Relaxed structures from a DFT study of interstitial H in ZnSe (F-43m)

They can include metastable forms and reference structures, such as a clean host or a free molecule. Learned potentials proposed many of the starting structures, and made any amorphous part.

The perfect supercell (128 Se and 128 Zn atoms), relaxed in r2SCAN:
256
Lattice="-11.333 11.333 11.333 11.333 -11.333 11.333 11.333 11.333 -11.333" pbc="T T T"
Se 9.916 9.916 -9.916
Zn 11.332 8.5 -8.499
Zn 8.499 11.333 -8.5
Se 9.916 7.083 -7.083
Se 7.083 9.916 -7.083
Zn 5.666 5.666 -5.666
Zn 11.332 5.667 -5.666
Zn 8.499 8.5 -5.666
Zn 5.666 11.333 -5.666
Se 4.249 4.25 -4.25
Se 9.916 4.25 -4.25
Se 15.582 4.25 -4.25
Se 7.083 7.083 -4.25
Se 12.749 7.083 -4.25
Se 4.249 9.916 -4.25
Se 9.916 9.916 -4.25
Se 7.083 12.75 -4.25
Se 4.249 15.583 -4.25
Zn 5.666 2.833 -2.833
Zn 11.332 2.833 -2.833
Zn 16.999 2.833 -2.833
Zn 2.833 5.666 -2.833
Zn 8.499 5.667 -2.833
Zn 14.166 5.666 -2.833
Zn 5.666 8.5 -2.833
Zn 11.332 8.5 -2.833
Zn 2.833 11.333 -2.833
Zn 8.499 11.333 -2.833
Zn 5.666 14.166 -2.833
Zn 2.833 17 -2.833
Se 4.249 1.417 -1.416
Se 9.916 1.417 -1.416
Se 15.582 1.417 -1.416
Se 1.416 4.25 -1.416
Se 7.083 4.25 -1.416
Se 12.749 4.25 -1.416
Se 4.249 7.083 -1.416
Se 9.916 7.083 -1.416
Se 1.416 9.916 -1.416
Se 7.083 9.916 -1.416
Se 4.249 12.75 -1.416
Se 1.416 15.583 -1.416
Zn -0.001 0 0
Zn 5.666 0 0
Zn 11.332 0 0
Zn 16.999 0 0
Zn 2.833 2.833 0
Zn 8.499 2.833 0
Zn 14.166 2.833 0
Zn -0.001 5.666 0
Zn 5.666 5.667 0
Zn 11.332 5.666 0
Zn 2.833 8.5 0
Zn 8.499 8.5 0
Zn -0.001 11.333 0
Zn 5.666 11.333 0
Zn 2.833 14.166 0
Zn -0.001 17 0
Se 4.249 -1.417 1.417
Se 9.916 -1.417 1.417
Se 15.582 -1.417 1.417
Se 1.416 1.417 1.417
Se 7.083 1.417 1.417
Se 12.749 1.417 1.417
Se 18.416 1.417 1.417
Se -1.417 4.25 1.417
Se 4.249 4.25 1.417
Se 9.916 4.25 1.417
Se 15.582 4.25 1.417
Se 1.416 7.083 1.417
Se 7.083 7.083 1.417
Se 12.749 7.083 1.417
Se -1.417 9.916 1.417
Se 4.249 9.916 1.417
Se 9.916 9.916 1.417
Se 1.416 12.75 1.417
Se 7.083 12.75 1.417
Se -1.417 15.583 1.417
Se 4.249 15.583 1.417
Se 1.416 18.416 1.417
Zn 5.666 -2.833 2.833
Zn 11.332 -2.833 2.833
Zn 16.999 -2.833 2.834
Zn 2.833 0 2.833
Zn 8.499 0 2.834
Zn 14.166 0 2.834
Zn -0.001 2.833 2.833
Zn 5.666 2.833 2.833
Zn 11.332 2.833 2.834
Zn 16.999 2.833 2.833
Zn -2.834 5.666 2.833
Zn 2.833 5.667 2.833
Zn 8.499 5.666 2.833
Zn 14.166 5.666 2.833
Zn -0.001 8.5 2.833
Zn 5.666 8.5 2.834
Zn 11.332 8.5 2.833
Zn -2.834 11.333 2.833
Zn 2.833 11.333 2.834
Zn 8.499 11.333 2.834
Zn -0.001 14.166 2.834
Zn 5.666 14.166 2.834
Zn -2.834 17 2.834
Zn 2.833 17 2.834
Se 4.249 -4.25 4.25
Se 9.916 -4.25 4.25
Se 15.582 -4.25 4.25
Se 1.416 -1.417 4.25
Se 7.083 -1.417 4.25
Se 12.749 -1.417 4.25
Se -1.417 1.417 4.25
Se 4.249 1.417 4.25
Se 9.916 1.417 4.25
Se 15.582 1.417 4.25
Se -4.25 4.25 4.25
Se 1.416 4.25 4.25
Se 7.083 4.25 4.25
Se 12.749 4.25 4.25
Se -1.417 7.083 4.25
Se 4.249 7.083 4.25
Se 9.916 7.083 4.25
Se -4.25 9.916 4.25
Se 1.416 9.916 4.25
Se 7.083 9.916 4.25
Se -1.417 12.75 4.25
Se 4.249 12.75 4.25
Se -4.25 15.583 4.25
Se 1.416 15.583 4.25
Zn 5.666 -5.666 5.667
Zn 11.332 -5.666 5.667
Zn 2.833 -2.833 5.667
Zn 8.499 -2.833 5.667
Zn 14.166 -2.833 5.667
Zn -0.001 0 5.667
Zn 5.666 0 5.667
Zn 11.333 0 5.667
Zn -2.834 2.833 5.667
Zn 2.833 2.833 5.667
Zn 8.499 2.833 5.667
Zn 14.166 2.833 5.667
Zn -5.667 5.666 5.667
Zn -0.001 5.667 5.667
Zn 5.666 5.666 5.667
Zn 11.333 5.667 5.667
Zn -2.834 8.5 5.667
Zn 2.833 8.5 5.667
Zn 8.499 8.5 5.667
Zn -5.667 11.333 5.667
Zn -0.001 11.333 5.667
Zn 5.666 11.333 5.667
Zn -2.834 14.166 5.667
Zn 2.833 14.166 5.667
Se 9.916 -7.083 7.083
Se 7.083 -4.25 7.083
Se 12.749 -4.25 7.083
Se 4.249 -1.417 7.083
Se 9.916 -1.417 7.083
Se 1.416 1.417 7.083
Se 7.083 1.417 7.083
Se 12.749 1.417 7.083
Se -1.417 4.25 7.083
Se 4.249 4.25 7.083
Se 9.916 4.25 7.083
Se -4.25 7.083 7.083
Se 1.416 7.083 7.083
Se 7.083 7.083 7.083
Se 12.749 7.083 7.083
Se -7.084 9.916 7.083
Se -1.417 9.916 7.083
Se 4.249 9.916 7.083
Se 9.916 9.916 7.083
Se -4.25 12.75 7.083
Se 1.416 12.75 7.083
Se 7.083 12.75 7.083
Zn 11.332 -8.5 8.5
Zn 8.499 -5.667 8.5
Zn 5.666 -2.833 8.5
Zn 11.332 -2.833 8.5
Zn 2.833 0 8.5
Zn 8.499 0 8.5
Zn -0.001 2.833 8.5
Zn 5.666 2.833 8.5
Zn 11.332 2.833 8.5
Zn -2.834 5.666 8.5
Zn 2.833 5.667 8.5
Zn 8.499 5.667 8.5
Zn -5.667 8.5 8.5
Zn -0.001 8.5 8.5
Zn 5.666 8.5 8.5
Zn 11.332 8.5 8.5
Zn -8.5 11.333 8.5
Zn -2.834 11.333 8.5
Zn 2.833 11.333 8.5
Zn 8.499 11.333 8.5
Se 9.916 -9.916 9.917
Se 7.083 -7.083 9.917
Se 4.249 -4.25 9.917
Se 9.916 -4.25 9.917
Se 1.416 -1.417 9.917
Se 7.083 -1.417 9.917
Se -1.417 1.417 9.917
Se 4.249 1.417 9.917
Se 9.916 1.417 9.917
Se -4.251 4.25 9.917
Se 1.416 4.25 9.917
Se 7.083 4.25 9.917
Se -7.084 7.083 9.917
Se -1.417 7.083 9.917
Se 4.249 7.083 9.917
Se 9.916 7.083 9.917
Se -9.917 9.916 9.917
Se -4.25 9.916 9.917
Se 1.416 9.916 9.917
Se 7.083 9.916 9.917
Zn 8.499 -8.5 11.333
Zn 5.666 -5.666 11.333
Zn 2.833 -2.833 11.333
Zn 8.499 -2.833 11.333
Zn -0.001 0 11.333
Zn 5.666 0 11.333
Zn -2.834 2.833 11.333
Zn 2.833 2.833 11.333
Zn 8.499 2.833 11.333
Zn -5.667 5.667 11.333
Zn -0.001 5.667 11.333
Zn 5.666 5.667 11.333
Zn -8.5 8.5 11.333
Zn -2.834 8.5 11.333
Zn 2.833 8.5 11.333
Zn 8.499 8.5 11.333
Se 7.083 -4.25 12.75
Se 4.249 -1.417 12.75
Se 1.416 1.417 12.75
Se 7.083 1.417 12.75
Se -1.417 4.25 12.75
Se 4.249 4.25 12.75
Se -4.25 7.083 12.75
Se 1.416 7.083 12.75
Se 7.083 7.083 12.75
Zn 5.666 -2.833 14.166
Zn 2.833 0 14.167
Zn -0.001 2.833 14.167
Zn 5.666 2.833 14.166
Zn -2.834 5.666 14.167
Zn 2.833 5.666 14.167
Se 4.249 -4.25 15.583
Se 1.416 -1.417 15.583
Se -1.417 1.417 15.583
Se 4.249 1.417 15.583
Se -4.25 4.25 15.583
Se 1.416 4.25 15.583
Zn 2.833 -2.833 17
Zn -0.001 0 17
Zn -2.834 2.833 17
Zn 2.833 2.833 17
Se 1.416 1.417 18.416

A periodic cell (1 H, 128 Se and 128 Zn atoms, charge +1), relaxed in r2SCAN:
257
Lattice="-11.333 11.333 11.333 11.333 -11.333 11.333 11.333 11.333 -11.333" pbc="T T T"
Se 9.917 9.923 -9.915
Zn 11.339 8.532 -8.493
Zn 8.496 11.34 -8.495
Se 7.08 9.919 -7.081
Se 9.935 7.124 -7.043
Zn 5.651 5.674 -5.651
Zn 5.662 11.338 -5.664
Zn 11.339 5.673 -5.634
Zn 8.489 8.532 -5.635
Se 4.252 15.58 -4.252
Se 4.247 4.247 -4.247
Se 9.917 4.251 -4.243
Se 15.597 4.253 -4.235
Se 7.08 7.085 -4.247
Se 12.757 7.091 -4.238
Se 4.248 9.918 -4.248
Se 9.919 9.931 -4.235
Se 7.082 12.751 -4.249
Zn 5.666 2.835 -2.829
Zn 11.336 2.83 -2.826
Zn 17.008 2.829 -2.824
Zn 2.831 5.666 -2.83
Zn 8.495 5.671 -2.826
Zn 14.169 5.664 -2.826
Zn 5.662 8.503 -2.828
Zn 11.33 8.503 -2.826
Zn 2.837 11.334 -2.832
Zn 8.495 11.343 -2.824
Zn 5.67 14.168 -2.833
Zn 2.847 17.007 -2.847
Se 4.25 1.418 -1.417
Se 9.916 1.416 -1.416
Se 15.583 1.416 -1.415
Se 1.415 4.249 -1.417
Se 12.75 4.249 -1.415
Se 7.082 4.25 -1.416
Se 4.248 7.082 -1.417
Se 9.915 7.084 -1.415
Se 1.416 9.916 -1.417
Se 7.082 9.917 -1.415
Se 4.251 12.75 -1.416
Se 1.425 15.577 -1.424
Zn 0.116 17.116 -0.081
Zn 0.003 0.007 -0.003
Zn 5.675 0.009 -0.004
Zn 11.333 0 0.001
Zn 16.999 0.004 0.002
Zn 2.833 2.834 -0.001
Zn 8.501 2.835 -0.001
Zn 14.166 2.832 0.001
Zn 0 5.662 0.001
Zn 5.666 5.667 0.001
Zn 11.329 5.663 -0.001
Zn 16.998 5.661 0.001
Zn 2.835 8.495 0.002
Zn 8.498 8.5 0.001
Zn 14.15 8.484 -0.004
Zn 0.007 11.295 0.027
Zn 5.67 11.333 0.002
Zn 11.327 11.332 0.001
Zn 2.853 14.169 0.003
Se 4.264 -1.402 1.42
Se 9.916 -1.417 1.415
Se 15.58 -1.414 1.414
Se 1.417 1.418 1.416
Se 7.087 1.421 1.417
Se 12.748 1.416 1.416
Se 18.415 1.417 1.417
Se -1.418 4.249 1.416
Se 4.249 4.25 1.415
Se 9.915 4.249 1.416
Se 15.582 4.248 1.417
Se 1.418 7.08 1.415
Se 7.082 7.083 1.416
Se 12.742 7.077 1.419
Se -1.418 9.893 1.417
Se 4.252 9.914 1.414
Se 9.914 9.916 1.417
Se 1.425 12.742 1.411
Se 7.083 12.749 1.417
Se 4.256 15.584 1.418
Se 1.456 18.456 1.436
Se -1.193 15.807 1.641
Zn 5.673 -2.83 2.831
Zn 11.329 -2.831 2.832
Zn 16.985 -2.818 2.841
Zn 2.836 0.007 2.831
Zn 8.5 -0.001 2.828
Zn 14.164 0.003 2.833
Zn -0.004 2.832 2.83
Zn 5.665 2.834 2.828
Zn 11.333 2.834 2.829
Zn 16.999 2.834 2.834
Zn -2.833 5.662 2.834
Zn 2.835 5.664 2.832
Zn 8.5 5.667 2.829
Zn 14.168 5.665 2.831
Zn 0.01 8.482 2.844
Zn 5.669 8.498 2.833
Zn 11.331 8.502 2.831
Zn -2.807 11.295 2.841
Zn 2.847 11.319 2.841
Zn 8.5 11.333 2.834
Zn 5.673 14.163 2.838
Zn 2.865 17.006 2.84
Zn 0.116 14.085 2.95
Zn -2.915 17.117 2.951
Se 7.086 -1.415 4.249
Se 12.751 -1.418 4.247
Se 4.251 1.42 4.249
Se 9.917 1.415 4.246
Se 15.581 1.416 4.249
Se -4.251 4.249 4.25
Se 12.751 4.248 4.247
Se 1.409 4.252 4.244
Se 7.081 4.252 4.246
Se 4.248 7.085 4.247
Se 9.914 7.085 4.247
Se 7.082 9.915 4.249
Se 4.261 -4.242 4.258
Se 15.581 -4.249 4.251
Se 1.424 -1.405 4.258
Se -1.418 1.418 4.251
Se -1.419 7.08 4.252
Se 15.581 7.08 4.252
Se -4.252 9.916 4.25
Se 1.417 9.915 4.251
Se 12.746 9.915 4.252
Se -1.423 12.742 4.259
Se 4.252 12.747 4.252
Se -4.259 15.577 4.259
Se 1.456 15.602 4.29
Zn 8.492 2.826 5.647
Zn 11.343 5.677 5.649
Zn 5.673 -5.669 5.67
Zn 11.329 -5.668 5.669
Zn 2.835 -2.831 5.669
Zn 8.495 -2.849 5.651
Zn 14.163 -2.83 5.67
Zn -0.003 0.007 5.67
Zn 5.659 -0.007 5.656
Zn 11.336 0.001 5.656
Zn -2.835 2.834 5.667
Zn 2.817 2.829 5.651
Zn 14.168 2.835 5.662
Zn -5.664 5.666 5.665
Zn -0.002 5.664 5.669
Zn 5.667 5.671 5.656
Zn -2.833 8.496 5.669
Zn 2.836 8.497 5.67
Zn 8.5 8.503 5.662
Zn -5.666 11.334 5.671
Zn 0.007 11.319 5.681
Zn 5.671 11.33 5.669
Zn -2.831 14.169 5.687
Zn 2.864 14.156 5.698
Se 9.916 -7.085 7.083
Se 7.086 -4.251 7.085
Se 12.751 -4.253 7.082
Se 4.25 -1.415 7.085
Se 9.928 -1.439 7.061
Se 1.415 1.421 7.085
Se 7.079 1.413 7.078
Se 12.75 1.416 7.083
Se -1.419 4.25 7.083
Se 9.916 4.25 7.06
Se 4.227 4.262 7.061
Se -4.251 7.083 7.082
Se 1.413 7.085 7.082
Se 7.081 7.084 7.083
Se 12.75 7.084 7.082
Se -7.082 9.918 7.082
Se -1.42 9.914 7.086
Se 4.251 9.915 7.085
Se 9.913 9.919 7.081
Se 1.418 12.747 7.086
Se 7.083 12.749 7.084
Se -4.25 12.75 7.085
Zn 8.492 -0.056 8.444
Zn 5.61 2.826 8.444
Zn 11.333 -8.499 8.5
Zn 8.5 -5.672 8.499
Zn 5.659 -2.844 8.493
Zn 11.336 -2.844 8.501
Zn 2.822 -0.007 8.493
Zn -0.007 2.835 8.499
Zn 11.34 2.86 8.462
Zn -2.833 5.667 8.5
Zn 2.822 5.671 8.501
Zn 8.526 5.674 8.462
Zn -5.662 8.503 8.496
Zn -0.002 8.498 8.503
Zn 5.667 8.504 8.501
Zn 11.34 8.515 8.486
Zn -8.498 11.338 8.496
Zn -2.832 11.333 8.504
Zn 2.835 11.33 8.505
Zn 8.501 11.337 8.5
Se 9.916 -9.916 9.916
Se 7.087 -7.083 9.921
Se 4.251 -4.251 9.92
Se 9.917 -4.254 9.915
Se 1.414 -1.415 9.92
Se 7.079 -1.422 9.913
Se -1.417 1.421 9.921
Se 4.244 1.414 9.914
Se 9.942 1.372 9.872
Se -4.25 4.251 9.916
Se 1.412 4.252 9.915
Se 7.038 4.276 9.872
Se -7.081 7.085 9.914
Se -1.419 7.083 9.916
Se 4.249 7.084 9.915
Se 9.91 7.092 9.909
Se -9.915 9.919 9.914
Se -4.25 9.917 9.916
Se 1.415 9.916 9.916
Se 7.083 9.918 9.917
Zn 8.081 2.415 10.915
Zn 8.501 -8.501 11.335
Zn 8.491 -2.853 11.326
Zn 5.61 -0.056 11.326
Zn -2.835 2.835 11.335
Zn 2.813 2.826 11.326
Zn -5.66 5.671 11.33
Zn -0.006 5.667 11.335
Zn -8.469 8.531 11.323
Zn -2.833 8.5 11.332
Zn 2.828 8.503 11.335
Zn 8.502 8.52 11.336
Zn 5.627 5.674 11.36
H 9.289 3.625 12.124
Se -1.418 4.249 12.749
Se 4.226 4.25 12.75
Se -4.249 7.084 12.749
Se 1.413 7.085 12.748
Se 7.075 7.092 12.744
Se 7.081 -4.254 12.752
Se 4.226 -1.439 12.762
Se 1.412 1.415 12.752
Se 7.038 1.372 12.776
Zn 5.667 -2.844 14.17
Zn 2.822 0.001 14.171
Zn -0.006 2.834 14.167
Zn 5.627 2.86 14.174
Zn -2.835 5.663 14.163
Zn 2.814 5.677 14.177
Se -1.419 1.416 15.583
Se 4.249 1.415 15.584
Se -4.249 4.249 15.584
Se 1.413 4.248 15.585
Se -1.415 7.077 15.577
Zn 2.836 -2.83 16.997
Zn -0.002 0.003 16.998
Zn -2.833 2.832 17
Zn 2.828 2.835 17.003
Se 1.415 1.416 18.416

A periodic cell (1 H, 128 Se and 128 Zn atoms, charge -1), relaxed in r2SCAN:
257
Lattice="-11.333 11.333 11.333 11.333 -11.333 11.333 11.333 11.333 -11.333" pbc="T T T"
Zn 11.328 8.495 -8.495
Zn 8.499 11.326 -8.499
Se 9.916 7.093 -7.083
Se 7.078 9.918 -7.08
Se 9.916 12.746 -7.083
Zn 11.342 5.657 -5.657
Zn 16.995 5.668 -5.666
Zn 8.504 8.495 -5.671
Zn 5.663 11.331 -5.662
Zn 11.332 11.326 -5.667
Zn 8.497 14.161 -5.664
Zn 5.667 16.996 -5.662
Se 4.246 4.244 -4.235
Se 15.595 4.252 -4.233
Se 7.081 7.082 -4.248
Se 12.761 7.109 -4.238
Se 4.245 9.92 -4.244
Se 9.913 9.918 -4.245
Se 7.077 12.751 -4.244
Se 4.25 15.579 -4.25
Se 9.962 4.293 -4.15
Zn 11.345 2.817 -2.804
Zn 17.005 2.833 -2.826
Zn 2.835 5.663 -2.83
Zn 8.487 5.676 -2.801
Zn 14.164 5.675 -2.835
Zn 5.668 8.497 -2.835
Zn 11.336 8.506 -2.827
Zn 2.831 11.333 -2.818
Zn 8.495 11.331 -2.83
Zn 5.653 14.16 -2.82
Zn 2.835 16.996 -2.83
Se 15.583 1.415 -1.416
Se 1.416 4.246 -1.416
Se 7.067 4.244 -1.414
Se 12.765 4.252 -1.403
Se 4.246 7.087 -1.414
Se 9.915 7.102 -1.4
Se 1.408 9.932 -1.399
Se 7.077 9.919 -1.412
Se 9.914 12.749 -1.414
Se 4.234 12.756 -1.401
Se 1.431 15.577 -1.419
Se 7.083 15.579 -1.417
Zn 16.998 0 -0.001
Zn 2.845 2.827 -0.013
Zn 8.501 2.836 -0.013
Zn 14.173 2.833 0.007
Zn 0.003 5.663 0.001
Zn 5.663 5.663 -0.002
Zn 11.333 5.668 -0.003
Zn 2.832 8.511 0.001
Zn 8.496 8.51 0.01
Zn 5.651 11.333 0.002
Zn 8.494 14.163 0.004
Zn 5.663 16.996 -0.003
Zn 2.831 19.83 0.002
Zn 0.048 11.392 0.064
Zn 2.774 14.116 0.058
Se 15.575 -1.409 1.416
Se 1.422 1.418 1.411
Se 7.084 1.416 1.412
Se 12.744 1.418 1.414
Se 18.417 1.414 1.418
Se -1.416 4.248 1.419
Se 4.249 4.246 1.417
Se 15.587 4.248 1.423
Se 9.913 4.253 1.414
Se 1.419 7.079 1.414
Se 7.075 7.088 1.418
Se 12.749 7.083 1.419
Se 4.232 9.932 1.425
Se 9.916 9.923 1.425
Se 7.077 12.749 1.419
Se 4.252 15.577 1.402
Se 1.417 18.415 1.416
Se -1.414 21.251 1.412
Se 1.316 12.855 1.517
Zn 5.676 -2.823 2.83
Zn 11.33 -2.834 2.833
Zn 16.993 -2.827 2.83
Zn 2.836 -0.002 2.829
Zn 8.501 0.005 2.829
Zn 14.159 0.005 2.833
Zn 0.001 2.828 2.831
Zn 5.67 2.83 2.829
Zn 11.328 2.836 2.83
Zn 17.002 2.83 2.838
Zn -2.833 5.668 2.834
Zn 2.831 5.663 2.829
Zn 8.496 5.67 2.829
Zn 14.16 5.66 2.835
Zn 0 8.503 2.833
Zn 5.652 8.511 2.828
Zn 11.333 8.499 2.836
Zn 8.495 11.338 2.836
Zn 2.769 11.392 2.785
Zn 5.653 14.169 2.835
Zn 2.865 17.009 2.822
Zn -0.381 14.499 3.214
Se 4.266 -4.231 4.25
Se 1.42 -1.415 4.247
Se 12.741 -1.41 4.25
Se 4.252 1.416 4.248
Se 1.414 4.248 4.249
Se 7.087 4.246 4.248
Se 4.259 7.07 4.246
Se 1.45 9.888 4.24
Se 7.083 9.913 4.248
Se 4.25 12.736 4.243
Se 9.916 -4.252 4.25
Se 15.566 -4.231 4.251
Se 7.091 -1.41 4.251
Se 9.916 1.419 4.25
Se 15.58 1.416 4.252
Se -4.248 4.248 4.252
Se 12.744 4.246 4.252
Se -1.417 7.082 4.25
Se 9.916 7.081 4.25
Se 15.572 7.07 4.255
Se 12.749 9.913 4.252
Se -1.417 12.518 4.25
H -1.417 15.44 4.25
Se 1.516 15.626 4.296
Zn -2.454 14.499 5.286
Zn 11.337 -5.663 5.67
Zn 16.967 -5.657 5.679
Zn 2.839 -2.827 5.67
Zn 8.501 -2.834 5.668
Zn 14.156 -2.823 5.67
Zn 5.673 0.005 5.667
Zn 11.33 0.005 5.671
Zn 2.83 2.83 5.662
Zn 8.503 2.835 5.671
Zn 14.162 2.83 5.672
Zn -0.001 5.668 5.666
Zn 5.672 5.66 5.665
Zn 11.336 5.67 5.672
Zn -2.835 8.503 5.667
Zn 2.847 8.485 5.661
Zn 8.498 8.499 5.665
Zn 0.029 11.245 5.697
Zn 5.661 11.33 5.659
Zn -5.603 11.392 5.715
Zn 2.861 14.15 5.68
Se -4.151 12.855 6.984
Se 7.084 -4.25 7.084
Se 12.748 -4.245 7.091
Se 4.257 -1.409 7.084
Se 9.918 -1.42 7.083
Se 1.415 1.414 7.082
Se 7.087 1.418 7.086
Se 12.747 1.416 7.089
Se -1.419 4.248 7.081
Se 4.244 4.248 7.077
Se 9.918 4.253 7.086
Se -4.253 7.079 7.086
Se 1.417 7.081 7.084
Se 7.082 7.083 7.082
Se 12.757 7.088 7.082
Se -7.066 9.932 7.075
Se -1.428 9.888 7.117
Se 4.25 9.913 7.083
Se 9.915 9.923 7.075
Se 1.415 12.74 7.082
Se 7.08 12.751 7.079
Zn -2.882 11.392 8.436
Zn -5.609 14.116 8.442
Zn 8.501 -5.673 8.494
Zn 5.667 -2.832 8.501
Zn 11.338 -2.822 8.514
Zn 2.834 0 8.501
Zn 8.507 -0.003 8.505
Zn -0.005 2.83 8.497
Zn 5.659 2.833 8.494
Zn 11.331 2.836 8.513
Zn -2.838 5.663 8.499
Zn 2.83 5.666 8.498
Zn 8.499 5.668 8.504
Zn -5.667 8.511 8.5
Zn -0.006 8.485 8.514
Zn 5.665 8.501 8.499
Zn 11.336 8.51 8.49
Zn -8.486 11.333 8.498
Zn 2.829 11.333 8.496
Zn 8.498 11.338 8.493
Se 7.089 -7.085 9.922
Se 9.92 -4.263 9.907
Se 4.253 -4.249 9.921
Se 1.417 -1.409 9.924
Se 7.083 -1.42 9.916
Se 4.249 1.415 9.916
Se 9.923 1.403 9.916
Se 1.41 4.248 9.912
Se 7.066 4.252 9.904
Se -7.081 7.087 9.914
Se -1.422 7.07 9.927
Se 4.245 7.084 9.913
Se 9.916 7.102 9.9
Se -9.911 9.92 9.912
Se -4.242 9.932 9.899
Se 1.415 9.913 9.918
Se 7.081 9.924 9.909
Se -1.425 12.736 9.917
Se -7.068 12.756 9.901
Zn 8.504 -8.503 11.336
Zn 5.668 -5.667 11.335
Zn 2.834 -2.832 11.334
Zn 8.505 -2.848 11.319
Zn 0 0.005 11.34
Zn 5.67 0 11.337
Zn 2.826 2.833 11.326
Zn 8.486 2.817 11.305
Zn -0.002 5.66 11.339
Zn 5.668 5.675 11.335
Zn 11.344 5.676 11.301
Zn -2.84 8.511 11.319
Zn 2.831 8.501 11.332
Zn 8.496 8.506 11.327
Zn -11.33 11.331 11.33
Zn -5.665 11.333 11.319
Zn -0.008 11.33 11.328
Se 7.082 -4.252 12.749
Se 9.926 -1.445 12.716
Se 4.236 4.252 12.734
Se 9.87 4.293 12.65
Se -4.249 7.088 12.742
Se 1.414 7.083 12.749
Se 7.071 7.109 12.738
Se -7.079 9.92 12.744
Se -1.419 9.913 12.75
Se 4.248 -1.42 12.751
Se 1.419 1.418 12.755
Se 7.084 1.407 12.751
Se -1.42 4.246 12.754
Zn 8.469 -0.088 14.137
Zn 5.652 -2.848 14.172
Zn 2.837 -0.003 14.174
Zn 0.003 2.836 14.171
Zn 5.637 2.817 14.154
Zn -2.839 5.67 14.163
Zn 2.836 5.668 14.166
Zn 8.49 5.657 14.157
Se 6.983 4.293 15.537
Se 7.048 -1.445 15.594
Se -1.417 1.419 15.583
Se 4.249 1.403 15.591
Se -4.253 4.253 15.581
Se 1.419 4.253 15.586
Zn 2.846 -2.822 17.006
Zn 0.004 0.005 16.998
Zn -2.838 2.836 16.996
Zn 2.846 2.836 16.998
Se 1.421 1.416 18.415
Se -1.415 4.246 18.412
Zn 0.004 2.83 19.829
Se -1.416 1.416 21.247
